Relaxed surfaces of SbHf2RbS6 (C2/m)

Miller indices refer to the conventional cell with roughly a = 6.4 Å, b = 11.1 Å, c = 8.3 Å, beta = 104.9°. A slab's termination, or an adsorbate's site, needn't be the most stable one. Unless it was free, the lattice is the bulk crystal's, which may come from another functional.

A (001) slab (8 Hf, 4 Rb, 24 S and 4 Sb atoms), relaxed in r2SCAN:
40
Lattice="6.5359 0 0 -0.0179 11.3308 0 0 0 32.1017" pbc="T T F"
Rb 0.636 10.25 8.301
S 2.579 2.821 10.548
S 6.031 4.837 10.537
S 6.058 0.819 10.574
S 2.759 6.536 10.564
S 5.851 8.498 10.59
S 2.796 10.494 10.597
Sb 4.87 2.871 11.949
Hf 1.61 4.706 11.947
Hf 1.633 0.956 12.029
Hf 4.89 6.589 11.976
Sb 1.654 8.441 12.043
Hf 4.906 10.396 12.058
S 3.752 0.853 13.44
S 0.651 2.853 13.417
S 3.744 4.803 13.398
S 0.474 6.479 13.43
S 3.937 8.472 13.453
S 0.466 10.511 13.466
Rb 5.936 1.092 16.046
Rb 2.661 6.644 16.055
S 1.578 8.555 18.636
S 4.642 10.595 18.649
S 1.587 1.257 18.672
S 4.853 2.932 18.704
S 1.411 4.883 18.685
S 4.845 6.883 18.662
Hf 3.673 8.67 20.043
Hf 3.708 1.146 20.125
Hf 0.429 6.78 20.073
Sb 0.39 10.626 20.058
Hf 0.452 3.03 20.155
Sb 3.727 4.864 20.152
S 5.839 1.2 21.538
S 2.539 6.917 21.528
S 5.784 8.572 21.505
S 2.728 10.569 21.512
S 2.566 2.898 21.565
S 6.018 4.915 21.554
Rb 1.407 8.817 23.801

A (10-1) slab (8 Hf, 4 Rb, 24 S and 4 Sb atoms), relaxed in r2SCAN:
40
Lattice="9.1034 0 0 0 11.3153 0 0 0 25.3837" pbc="T T F"
S 7.396 3.716 7.897
S 7.396 7.599 7.897
S 7.295 0 8.23
Rb 4.571 5.658 8.204
Sb 8.952 5.658 8.239
S 1.517 0 8.645
Hf 8.836 1.873 8.729
S 1.759 3.4 8.695
S 1.759 7.915 8.695
Hf 8.836 9.443 8.729
S 8.922 5.658 10.79
S 8.697 2.08 11.113
Hf 1.595 3.778 11.119
Hf 1.595 7.538 11.119
S 8.697 9.235 11.113
Sb 1.503 0 11.251
S 3.248 5.658 11.274
Rb 6.017 0 11.387
S 3.277 1.917 11.683
S 3.277 9.398 11.683
S 1.201 3.74 13.701
S 1.201 7.575 13.701
Rb 7.566 5.658 13.997
S 1.23 0 14.109
Sb 2.976 5.658 14.133
Hf 2.884 1.88 14.264
S 4.885 3.578 14.27
S 4.885 7.738 14.27
Hf 2.884 9.435 14.264
S 4.66 0 14.594
S 2.72 2.258 16.689
Hf 4.746 3.785 16.654
S 2.962 5.658 16.739
Hf 4.746 7.53 16.654
S 2.72 9.057 16.689
Sb 4.63 0 17.145
Rb 9.011 0 17.18
S 6.287 5.658 17.154
S 6.186 1.942 17.487
S 6.186 9.374 17.487

A (130) slab (16 Hf, 8 Rb, 48 S and 8 Sb atoms), relaxed in r2SCAN:
80
Lattice="11.3308 0 0 -4.1444 16.3768 0 0 0 28.832" pbc="T T F"
Rb 10.108 4.28 8.409
S 6.325 15.314 8.529
S 8.399 7.05 8.582
S 2.399 15.251 8.61
S 0.721 6.916 8.744
S 4.44 6.938 8.685
S -1.296 15.165 8.718
Sb 8.524 0.205 9.384
Sb 6.398 8.346 9.446
Hf 2.602 8.092 9.844
Hf -1.134 8.195 9.822
Hf -3.159 16.336 9.791
Hf 0.539 16.358 9.814
S 2.832 1.718 10.34
S 0.771 9.873 10.326
S 6.254 1.862 10.502
S 10.782 1.875 10.51
S 4.187 9.953 10.492
S 8.634 10.024 10.501
Rb 2.563 12.78 10.951
Rb 4.57 4.559 11.178
S 6.418 7.451 11.83
S 4.355 15.703 11.782
S -1.282 7.221 12.009
S -3.357 15.42 12
S 0.701 15.416 12.029
S 2.733 7.194 12.074
Hf 6.597 0.856 12.715
Hf 10.395 0.86 12.716
Hf 4.519 8.994 12.742
Hf 8.313 9.036 12.715
Sb 2.828 0.796 12.846
Sb 0.746 8.998 12.848
S 8.493 2.347 13.456
S 6.398 10.501 13.455
S 0.881 2.304 13.835
S 4.769 2.305 13.824
S -1.211 10.496 13.817
S 2.707 10.502 13.791
Rb -3.131 13.227 14.369
Rb -1.034 5.056 14.463
S 4.459 7.781 15.041
S 8.376 7.787 15.015
S 2.396 15.979 15.008
S 6.285 15.98 14.997
S 0.767 7.782 15.377
S -1.327 15.936 15.376
Sb 8.482 1.11 15.986
Sb 6.42 9.285 15.984
Hf 0.916 1.046 16.116
Hf 4.713 1.05 16.117
Hf -1.147 9.247 16.117
Hf 2.647 9.29 16.09
S 6.465 2.867 16.803
S 10.523 2.864 16.832
S 4.433 11.089 16.758
S 8.447 11.062 16.823
S 0.747 10.832 17.002
S 2.811 2.581 17.05
Rb 2.596 13.725 17.654
Rb 4.603 5.503 17.881
S 0.528 0.031 18.322
S 5.056 0.045 18.33
S -1.469 8.259 18.331
S 2.979 8.33 18.34
S 8.478 0.188 18.492
S 6.395 8.411 18.506
Hf 6.626 1.926 19.018
Hf 10.325 1.947 19.041
Hf 8.3 10.088 19.01
Hf 4.564 10.192 18.988
Sb 2.787 1.701 19.448
Sb 0.768 9.937 19.386
S 8.462 3.118 20.114
S 2.726 11.345 20.146
S 6.445 11.368 20.088
S 4.766 3.032 20.222
S 0.841 2.969 20.303
S -1.233 11.233 20.25
Rb -2.942 14.004 20.423

A (021) slab (12 Hf, 6 Rb, 36 S and 6 Sb atoms), relaxed in r2SCAN:
60
Lattice="9.9201 0 0 -1.1621 13.0379 0 0 0 29.8152" pbc="T T F"
S 2.731 10.52 7.929
Sb 3.306 0.306 8.389
S 0.998 1.312 8.798
S 0.296 7.809 8.78
S 4.249 2.612 8.956
Hf 1.197 9.893 9.592
Hf 2.134 3.394 9.883
S -0.246 4.386 10.031
S 8.916 11.019 10.01
Rb 6.239 4.987 10.185
Rb 5.436 11.185 10.191
S 2.931 5.637 10.427
S 2.201 12.338 10.652
Hf 0.694 6.603 10.845
Hf 0.98 0.083 11.098
S 8.596 0.822 11.749
S 8.139 7.356 11.752
S 1.694 8.834 11.774
S 2.074 2.307 12.012
Sb 9.577 3.355 12.594
Sb 9.011 9.697 12.609
S 7.164 4.232 13.438
S 0.666 5.633 13.381
S 6.646 10.677 13.382
S 0.07 12.173 13.414
Hf 8.283 6.418 14.089
Hf 7.664 12.942 14.097
S 6.571 0.835 14.82
S 5.968 7.376 14.813
Rb 3.201 1.486 14.908
Rb 2.62 8.005 14.908
S -0.169 2.137 14.995
S -0.727 8.634 15.002
Hf 7.497 3.068 15.718
Hf 6.878 9.592 15.726
S 5.171 3.837 16.401
S 8.515 5.333 16.433
S 4.574 10.377 16.434
S 7.997 11.777 16.378
Sb 6.149 6.313 17.206
Sb 5.584 12.655 17.222
S 4.329 0.665 17.803
S 3.547 7.176 18.041
S 7.727 2.15 18.066
S 7.022 8.654 18.064
Hf 5.423 2.889 18.717
Hf 4.546 9.406 18.97
S 3.039 3.672 19.163
S 2.31 10.373 19.389
Rb -0.195 4.825 19.624
Rb 8.922 11.022 19.63
S 6.245 4.991 19.805
S 5.487 11.623 19.784
Hf 3.107 12.616 19.933
Hf 4.044 6.117 20.223
S 2.154 0.36 20.859
S 5.405 1.66 21.017
S 4.945 8.2 21.035
Sb 3.097 2.666 21.426
S 2.51 5.49 21.886

A (131) slab (8 Hf, 4 Rb, 24 S and 4 Sb atoms), relaxed in r2SCAN with the first 20 atoms held:
40
Lattice="9.9201 0 0 -4.0983 10.5637 0 0 0 25.1212" pbc="T T F"
S 2.12 1.722 10.812
S 0.674 5.44 10.814
S -0.736 8.833 10.977
Sb -0.291 2.928 11.129
Hf -1.656 6.449 11.128
Rb 2.62 8.21 11.129
Hf -3.024 9.971 11.131
S 5.977 7.588 11.281
S 8.665 0.417 11.445
S 7.219 4.135 11.446
S -1.397 6.429 13.675
S -2.843 10.147 13.676
S -0.155 2.976 13.84
Hf 8.845 0.592 13.991
Rb 3.201 2.353 13.992
Hf 7.478 4.114 13.993
Sb 6.112 7.635 13.992
S 6.558 1.731 14.144
S 5.148 5.124 14.307
S 3.702 8.842 14.309
S 3.991 0.67 7.799
S 2.601 4.035 7.751
S 1.378 7.536 7.911
Rb 5.957 3.449 8.295
Sb -0.77 8.839 8.298
Hf 1.864 1.744 8.429
S -0.47 2.88 8.411
Hf 0.558 5.278 8.429
S -1.815 6.137 8.625
S -3.356 10.082 8.645
S 9.178 0.481 16.477
S 7.637 4.426 16.496
Hf 5.264 5.286 16.692
S 6.292 7.684 16.711
Hf 3.958 8.82 16.692
Sb 6.591 1.725 16.823
Rb -0.135 7.115 16.826
S 4.444 3.027 17.21
S 1.831 9.894 17.322
S 3.221 6.529 17.37

A (13-1) slab (8 Hf, 4 Rb, 24 S and 4 Sb atoms), relaxed in r2SCAN:
40
Lattice="9.1034 0 0 -4.4788 10.408 0 0 0 28.3394" pbc="T T F"
S 6.429 5.996 8.023
S 4.799 9.539 7.969
S -1.103 2.629 8.094
Sb 4.71 7.397 9.204
Rb 0.002 7.537 9.407
Hf 8.08 0.633 9.507
Hf 6.6 4.039 9.529
S 6.03 1.765 10.657
S 4.572 4.827 10.84
S 2.751 9.026 10.832
S -2.855 8.043 11.14
S 0.569 1.085 11.248
S -1.049 4.877 11.257
Hf 5.989 5.857 12.548
Sb 7.659 2.462 12.634
Hf 4.484 9.341 12.551
Rb 3.272 2.352 12.684
S 4.184 7.148 13.753
S 7.41 0.274 14.101
S 5.9 3.799 14.103
S -1.275 6.609 14.237
S -2.785 10.134 14.238
S 0.44 3.26 14.587
Sb -3.034 7.946 15.705
Rb 1.353 8.056 15.656
Hf 0.14 1.067 15.788
Hf -1.364 4.551 15.792
S 5.673 5.531 17.082
S 4.055 9.323 17.092
S 7.479 2.365 17.2
S 1.873 1.382 17.507
S 0.053 5.581 17.499
S -1.405 8.643 17.682
Hf -1.976 6.369 18.81
Hf -3.456 9.775 18.833
Rb 4.622 2.871 18.932
Sb -0.086 3.011 19.135
S 5.728 7.779 20.245
S -1.804 4.412 20.316
S -0.174 0.869 20.37

A (100) slab (8 Hf, 4 Rb, 24 S and 4 Sb atoms), relaxed in r2SCAN:
40
Lattice="8.4465 0 0 0 11.3153 0 0 0 28.3426" pbc="T T F"
S 7.466 3.698 7.966
S 7.466 7.617 7.966
S 6.978 0 8.203
Sb 8.332 5.658 9.218
Hf 7.873 1.879 9.551
Hf 7.873 9.437 9.551
Rb 4.014 0 9.712
S 0.86 0 10.584
S 0.975 3.365 10.944
S 0.975 7.951 10.944
S 6.611 5.658 11.13
S 6.174 2.091 11.245
S 6.174 9.224 11.245
Rb 3.318 5.658 12.2
Hf 7.648 3.767 12.572
Hf 7.648 7.548 12.572
Sb 7.5 0 12.687
S 0.276 5.658 13.877
S 0.076 1.906 14.157
S 5.591 3.752 14.186
S 5.591 7.563 14.186
S 0.076 9.41 14.157
S 5.39 0 14.465
Sb 6.614 5.658 15.655
Hf 6.466 1.891 15.77
Hf 6.466 9.425 15.77
Rb 2.349 0 16.143
S 7.94 3.567 17.098
S 7.94 7.749 17.098
S 7.502 0 17.213
S 4.691 2.293 17.398
S 4.691 9.022 17.398
S 4.806 5.658 17.759
Rb 1.653 5.658 18.63
Hf 6.24 3.779 18.792
Hf 6.24 7.536 18.792
Sb 5.781 0 19.125
S 7.135 5.658 20.14
S 6.647 1.959 20.376
S 6.647 9.356 20.376

A (241) slab (12 Hf, 6 Rb, 36 S and 6 Sb atoms), relaxed in r2SCAN with the first 22 atoms held:
60
Lattice="9.9201 0 0 2.3046 15.5364 0 0 0 27.0169" pbc="T T F"
S 10.105 14.166 11.282
Hf 3.96 9.462 11.842
S 6.248 8.314 11.902
S 1.631 10.511 11.966
Rb 9.604 7.73 12.166
S 7.658 4.949 12.366
S 3.041 7.146 12.43
Hf 5.328 5.999 12.489
S 9.104 1.295 13.05
Sb 6.693 2.539 13.139
S 4.283 3.783 13.228
S 2.731 13.468 13.848
Hf 10.363 14.615 13.789
S 5.729 0.128 13.912
Rb 6.087 12.884 14.112
S 4.141 10.103 14.312
Hf 1.811 11.153 14.435
S 9.444 12.3 14.376
S 5.587 6.448 14.996
Sb 3.176 7.692 15.085
S 10.686 8.937 15.174
Hf 4.541 4.232 15.735
S 5.493 13.499 7.688
S 9.044 0.256 7.914
Rb 8.905 13.166 8.292
Hf 3.339 14.417 8.338
S 7.021 10.199 8.481
S 2.421 12.245 8.618
Hf 4.91 11.311 8.923
S 8.436 6.525 9.118
Sb 6.297 7.868 9.299
S 3.731 9.192 9.356
S 9.822 3.265 9.973
Hf 7.604 4.411 10.046
S 6.651 2.022 10.136
S 5.223 5.301 10.052
Rb 3.189 2.669 10.324
Hf 8.913 1.054 10.387
S 3.635 15.31 10.543
S 5.086 11.724 11.269
Sb 2.437 12.94 11.341
S 6.812 3.118 15.606
S 2.143 5.22 15.759
S 10.621 15.288 16.196
Hf 6.028 0.68 16.475
S 3.645 1.962 16.609
S 2.161 11.495 16.882
Sb 9.463 12.774 17.008
Rb 9.846 2.56 17.052
S 7.304 14.046 17.058
Hf 10.936 9.361 17.514
S 3.332 8.224 17.816
Rb 6.803 7.88 17.928
S 8.832 10.519 17.994
S 4.801 5.03 18.14
Hf 2.207 5.919 18.108
S 10.059 7.192 18.381
S 6.525 1.636 18.673
Sb 4.255 2.71 18.92
S 1.73 4.031 19.396
